Relaxed structures: Pnma ZrPtGe(100) on Fm-3m NaCl(100)

1 cell of ZrPtGe(100) on 2 of NaCl(100), with [010] along [011]; the film is strained by +2.2% and −1.3% in the plane and −0.2% along its normal. The learned potential PET-MAD placed the film on the substrate, for up to three pairs of terminations. DFT then relaxed up to 6 Å on each side of the interface, with the rest of the substrate held and the rest of the film rigid, and the same atoms of each slab alone.

The interface (14 Cl, 8 Ge, 14 Na, 8 Pt and 8 Zr atoms), relaxed in r2SCAN+rVV10:
52
Lattice="3.9255 0 0 0 7.8509 0 0 0 44.8" pbc="T T F"
Cl 1.966 1.96 6.799
Cl 1.966 5.886 6.799
Na 0.003 3.925 6.905
Na 0.003 7.85 6.905
Cl 0.003 -0.001 9.644
Na 1.974 1.968 9.612
Cl 0.003 3.925 9.644
Na 1.974 5.893 9.612
Na 0 0 12.411
Cl 1.963 1.963 12.411
Na 0 3.926 12.411
Cl 1.963 5.888 12.411
Cl 0 0 15.186
Na 1.963 1.963 15.186
Cl 0 3.926 15.186
Na 1.963 5.888 15.186
Na 0 0 17.962
Cl 1.963 1.963 17.962
Na 0 3.926 17.962
Cl 1.963 5.888 17.962
Na 1.965 1.935 20.676
Cl 0.002 3.944 20.722
Na 1.965 5.918 20.832
Cl 0.002 7.837 20.804
Cl 1.968 1.972 23.378
Na 0.005 3.887 23.423
Na 0.005 0.046 23.847
Cl 1.966 5.846 23.809
Zr 1.972 2.209 26.038
Zr 0.011 5.517 26.347
Pt 0.01 0.6 26.929
Ge 1.973 6.982 27.486
Ge 0.01 3.082 27.739
Pt 1.973 4.458 28.396
Zr 1.973 1.46 29.182
Zr 0.01 6.476 29.495
Pt 0.011 3.419 30.324
Ge 1.974 4.904 30.951
Ge 0.01 0.963 31.062
Pt 1.971 7.347 31.7
Zr 1.973 2.515 32.468
Zr 0.012 5.389 32.861
Pt 0.009 0.575 33.645
Ge 0.013 3.012 34.333
Ge 1.971 6.957 34.269
Pt 1.977 4.503 34.996
Zr 1.973 1.536 35.878
Zr 0.011 6.359 36.238
Pt 0.011 3.437 36.809
Ge 1.975 4.8 37.698
Pt 1.975 7.452 37.856
Ge 0.011 1.18 38.001

The strained slab of Pnma ZrPtGe(100) alone (8 Ge, 8 Pt and 8 Zr atoms), relaxed in r2SCAN+rVV10:
24
Lattice="3.9255 0 0 0 7.8509 0 0 0 25.6" pbc="T T F"
Zr 1.98 2.222 6.796
Zr 0.018 5.406 7.099
Pt 0.018 0.58 7.744
Ge 1.981 6.951 8.163
Ge 0.018 3.04 8.504
Pt 1.981 4.494 9.144
Zr 1.981 1.437 9.924
Zr 0.018 6.478 10.254
Pt 0.019 3.418 11.078
Ge 1.982 4.894 11.7
Ge 0.018 0.965 11.815
Pt 1.98 7.338 12.448
Zr 1.981 2.506 13.216
Zr 0.02 5.38 13.61
Pt 0.017 0.566 14.393
Ge 1.979 6.948 15.018
Ge 0.021 3.003 15.082
Pt 1.985 4.494 15.745
Zr 1.981 1.527 16.626
Zr 0.02 6.35 16.986
Pt 0.019 3.428 17.557
Ge 1.984 4.791 18.447
Pt 1.983 7.443 18.604
Ge 0.019 1.171 18.75

The interface (14 Cl, 8 Ge, 14 Na, 8 Pt and 8 Zr atoms), relaxed in r2SCAN+rVV10:
52
Lattice="3.9255 0 0 0 7.8509 0 0 0 44.8" pbc="T T F"
Cl 1.966 1.96 6.547
Cl 1.966 5.886 6.547
Na 0.003 3.925 6.653
Na 0.003 7.85 6.653
Cl 0.003 -0.001 9.392
Na 1.974 1.968 9.361
Cl 0.003 3.925 9.392
Na 1.974 5.893 9.361
Na 0 0 12.159
Cl 1.963 1.963 12.159
Na 0 3.926 12.159
Cl 1.963 5.888 12.159
Cl 0 0 14.935
Na 1.963 1.963 14.935
Cl 0 3.926 14.935
Na 1.963 5.888 14.935
Na 0 0 17.71
Cl 1.963 1.963 17.71
Na 0 3.926 17.71
Cl 1.963 5.888 17.71
Cl 3.92 3.915 20.395
Na 1.956 1.899 20.508
Na 1.956 5.957 20.528
Cl 3.919 0.009 20.583
Na 3.909 3.968 22.949
Cl 1.946 5.677 23.471
Cl 1.947 2.216 23.592
Na 3.899 7.809 24.637
Zr 1.94 3.95 25.739
Ge 3.902 5.398 26.835
Pt 1.939 6.94 26.887
Ge 1.938 1.565 27.015
Pt 3.901 2.98 27.794
Zr 3.901 0.087 28.548
Zr 1.938 4.949 28.951
Pt 1.939 2 29.72
Ge 3.901 3.443 30.407
Ge 1.937 7.359 30.463
Pt 3.899 5.901 31.127
Zr 3.901 1.069 31.894
Zr 1.939 3.943 32.288
Pt 1.937 6.967 33.058
Ge 3.899 5.499 33.698
Ge 1.94 1.572 33.775
Pt 3.904 3.033 34.442
Zr 3.901 0.08 35.228
Zr 1.937 4.906 35.628
Pt 1.942 2.073 36.335
Ge 3.902 3.529 37.295
Pt 3.899 5.958 37.294
Ge 1.935 7.434 37.426
Zr 3.9 1.11 38.262

The strained slab of Pnma ZrPtGe(100) alone (8 Ge, 8 Pt and 8 Zr atoms), relaxed in r2SCAN+rVV10:
24
Lattice="3.9255 0 0 0 7.8509 0 0 0 25.6" pbc="T T F"
Zr 1.934 3.954 6.65
Ge 3.897 5.502 7.458
Pt 1.934 6.93 7.621
Ge 1.934 1.515 7.665
Pt 3.897 3.001 8.49
Zr 3.896 0.126 9.285
Zr 1.933 4.99 9.662
Pt 1.934 2.027 10.433
Ge 3.897 3.455 11.114
Ge 1.933 7.39 11.183
Pt 3.895 5.916 11.838
Zr 3.896 1.085 12.605
Zr 1.935 3.959 12.999
Pt 1.932 6.982 13.768
Ge 3.894 5.514 14.409
Ge 1.935 1.587 14.486
Pt 3.9 3.049 15.153
Zr 3.896 0.095 15.939
Zr 1.933 4.922 16.339
Pt 1.938 2.089 17.046
Ge 3.898 3.545 18.006
Pt 3.895 5.973 18.005
Ge 1.931 7.45 18.136
Zr 3.895 1.126 18.973

The interface (14 Cl, 8 Ge, 14 Na, 8 Pt and 8 Zr atoms), relaxed in r2SCAN+rVV10:
52
Lattice="3.9255 0 0 0 7.8509 0 0 0 44.8" pbc="T T F"
Cl 1.966 1.96 6.745
Cl 1.966 5.886 6.745
Na 0.003 3.925 6.851
Na 0.003 7.85 6.851
Cl 0.003 -0.001 9.589
Na 1.974 1.968 9.558
Cl 0.003 3.925 9.589
Na 1.974 5.893 9.558
Na 0 0 12.357
Cl 1.963 1.963 12.357
Na 0 3.926 12.357
Cl 1.963 5.888 12.357
Cl 0 0 15.132
Na 1.963 1.963 15.132
Cl 0 3.926 15.132
Na 1.963 5.888 15.132
Na 0 0 17.908
Cl 1.963 1.963 17.908
Na 0 3.926 17.908
Cl 1.963 5.888 17.908
Cl 3.919 0.059 20.693
Na 1.956 2.029 20.656
Cl 3.918 3.983 20.695
Na 1.956 5.936 20.687
Cl 1.949 2.106 23.412
Na 3.914 0.066 23.473
Na 3.912 4.056 23.538
Cl 1.95 5.994 23.46
Pt 1.934 2.699 26.157
Ge 3.897 1.069 26.459
Ge 1.935 5.243 26.533
Pt 3.897 6.516 27.338
Zr 3.898 3.548 27.946
Zr 1.935 0.704 28.403
Pt 1.934 5.504 29.225
Ge 3.897 7.004 29.849
Ge 1.935 3.078 29.908
Pt 3.897 1.612 30.586
Zr 3.897 4.63 31.347
Zr 1.935 7.504 31.74
Pt 1.933 2.677 32.51
Ge 3.896 1.206 33.177
Ge 1.934 5.131 33.24
Pt 3.899 6.615 33.808
Zr 3.892 3.537 34.761
Zr 1.931 0.747 35.057
Pt 1.932 5.457 35.809
Ge 3.892 6.972 36.329
Ge 1.93 3.027 36.91
Pt 3.892 1.502 37.22
Zr 3.891 4.704 37.864
Zr 1.926 7.569 38.125

The strained slab of Pnma ZrPtGe(100) alone (8 Ge, 8 Pt and 8 Zr atoms), relaxed in r2SCAN+rVV10:
24
Lattice="3.9255 0 0 0 7.8509 0 0 0 25.6" pbc="T T F"
Ge 3.891 1.19 6.945
Pt 1.929 2.803 6.852
Ge 1.928 5.367 7.232
Pt 3.891 6.695 7.978
Zr 3.891 3.685 8.6
Zr 1.929 0.838 8.992
Pt 1.929 5.637 9.876
Ge 1.928 3.19 10.543
Ge 3.892 7.126 10.484
Pt 3.891 1.716 11.209
Zr 3.891 4.744 11.986
Zr 1.929 7.618 12.379
Pt 1.927 2.791 13.149
Ge 3.89 1.32 13.816
Ge 1.928 5.245 13.879
Pt 3.894 6.729 14.447
Zr 3.886 3.651 15.4
Zr 1.925 0.861 15.695
Pt 1.927 5.571 16.448
Ge 3.886 7.086 16.968
Ge 1.924 3.141 17.549
Pt 3.886 1.616 17.859
Zr 3.885 4.818 18.502
Zr 1.92 7.683 18.764
